Relaxed surfaces of Mg2AlGaO5 (Ima2)

Miller indices refer to the conventional cell with roughly a = 14.0 Å, b = 5.2 Å, c = 5.1 Å. A slab's termination, or an adsorbate's site, needn't be the most stable one. Unless it was free, the lattice is the bulk crystal's, which may come from another functional.

A (101) slab (6 Al, 6 Ga, 12 Mg and 30 O atoms), relaxed in r2SCAN with the first 20 atoms held:
54
Lattice="5.1582 0 0 -2.5791 7.1541 0 0 0 28.449" pbc="T T F"
Mg -0.078 2.961 11.654
Al 2.579 4.417 11.978
O 1.974 6.232 12.382
Mg 0.078 5.711 12.718
O 1.984 0.511 12.826
O 1.322 3.546 13.007
O -1.322 4.368 13.325
Ga 0.219 0.254 13.491
O -0.605 1.87 13.463
Mg 2.657 2.028 14.063
Al 0 3.484 14.386
O 0.605 5.299 14.791
Mg 2.501 4.778 15.127
O -1.984 6.732 15.235
O 1.257 2.613 15.415
O 3.901 3.435 15.734
O 3.184 0.937 15.872
Ga -0.219 6.475 15.899
Mg -0.078 1.096 16.471
Al 2.579 2.551 16.795
O 4.809 0.914 7.5
Al -2.281 6.482 7.631
O -0.637 6.29 7.826
Mg 2.973 0.728 8.104
O 2.126 2.389 8.252
O 1.839 5.483 8.485
Ga 0.391 2.26 8.602
O -0.54 3.767 8.675
Mg 2.771 3.873 9.339
Al 0.093 5.314 9.409
O 3.104 0.021 9.986
O 0.514 1.404 10.417
Mg 2.327 6.664 10.489
O 1.144 4.482 10.689
O -1.382 5.347 10.67
Ga 2.269 1.223 11.07
O 3.162 2.81 11.121
Mg 0.053 3.898 17.21
O 1.989 4.224 17.41
O -0.641 5.703 17.574
O 1.531 1.554 17.959
O 4.138 2.472 18.013
O 1.861 7.038 17.991
Ga 2.824 5.565 18.543
Mg 0.074 7.019 19.021
Al -0.012 1.322 19.127
Mg 2.561 2.589 19.541
O -1.699 7.027 19.931
O 3.275 4.341 19.983
O 3.655 1.163 20.269
O 0.741 2.628 20.258
Ga -0.149 4.138 20.333
O 0.778 5.609 20.42
Mg 1.981 6.852 21.078

A (411) slab (10 Al, 10 Ga, 20 Mg and 50 O atoms), relaxed in r2SCAN with the first 29 atoms held:
90
Lattice="7.3004 0 0 -3.639 9.8896 0 0 0 26.5595" pbc="T T F"
Mg 3.666 3.436 11.038
O 0.157 6.225 11.084
O 5.361 2.461 11.435
O -0.038 0.153 11.516
O 1.933 4.317 11.633
O -1.934 7.637 11.687
O 2.565 1.829 12.012
O 0.815 9.421 12.085
O -1.717 4.912 12.284
O 2.571 7.005 12.265
O 0.151 2.936 12.895
Mg 3.556 5.507 13.14
Al 1.941 3.241 13.214
Al 5.591 3.241 13.214
Mg 0.016 5.425 13.214
Ga 1.558 8.128 13.267
Mg 3.55 0.823 13.426
Mg 0.01 0.742 13.5
O 3.802 3.53 13.546
Ga -1.783 7.898 13.476
O -1.934 9.656 13.897
O -0.032 7.348 13.979
O 5.578 1.622 14.095
O 1.711 4.942 14.15
O 4.46 6.726 14.547
O 2.571 9.025 14.475
O 1.928 2.217 14.746
O -1.085 4.31 14.727
O 3.796 0.241 15.358
O 5.033 5.282 7.316
O 2.065 0.572 7.467
O 5.711 2.076 7.488
Mg 0.086 1.002 7.775
O 0.189 8.158 7.944
O 3.516 8.9 7.926
Mg 3.882 1.197 8.082
Ga 5.257 3.702 8.149
Mg -0.447 6.089 8.195
Al -1.592 8.866 8.312
O 1.535 5.231 8.375
Mg 3.735 6.258 8.478
Al 1.841 8.601 8.507
Ga 1.822 3.561 8.825
O 3.535 2.973 8.985
O -1.888 7.229 9.17
O 5.083 0.206 9.361
O -1.067 4.541 9.548
O 0.73 2.279 9.576
O 2.268 7.42 9.715
O -1.29 9.642 9.908
O 3.792 5.5 10.4
Al -1.709 5.893 10.745
Ga 1.493 1.026 10.812
Al 1.962 5.983 10.836
Mg -0.251 8.231 10.769
Mg 3.739 8.116 10.853
Mg -0.215 3.512 10.994
Ga 5.497 0.705 11.055
Al 1.891 0.532 15.647
Al 5.591 0.539 15.744
Mg -0.097 2.856 15.675
Mg 3.615 2.666 15.794
Ga 5.192 5.434 15.751
O 0.101 0.911 15.904
Ga 1.926 5.197 15.948
Mg 3.524 8.016 15.906
Mg -0.017 7.982 15.984
O 1.734 6.984 16.205
O -1.914 8.745 16.329
O 3.646 4.613 16.406
O 5.3 2.22 16.744
O -1.067 6.385 16.876
O 0.891 4.037 16.992
O 2.395 1.442 17.214
O 2.242 9.299 17.309
O 3.81 7.166 17.879
Al -1.836 7.867 17.924
Mg 0.157 0.397 18.016
Al 1.913 7.549 17.971
O 0.105 8.125 18.158
Ga 1.69 2.822 18.268
Mg -0.029 5.44 18.297
Mg 3.219 0.111 18.421
Ga 5.462 2.989 18.423
Mg 3.609 5.24 18.625
O -0.059 2.228 18.786
O 1.741 5.988 18.83
O -1.731 4.707 18.89
O 3.358 3.202 18.977
O -2.119 9.285 18.97
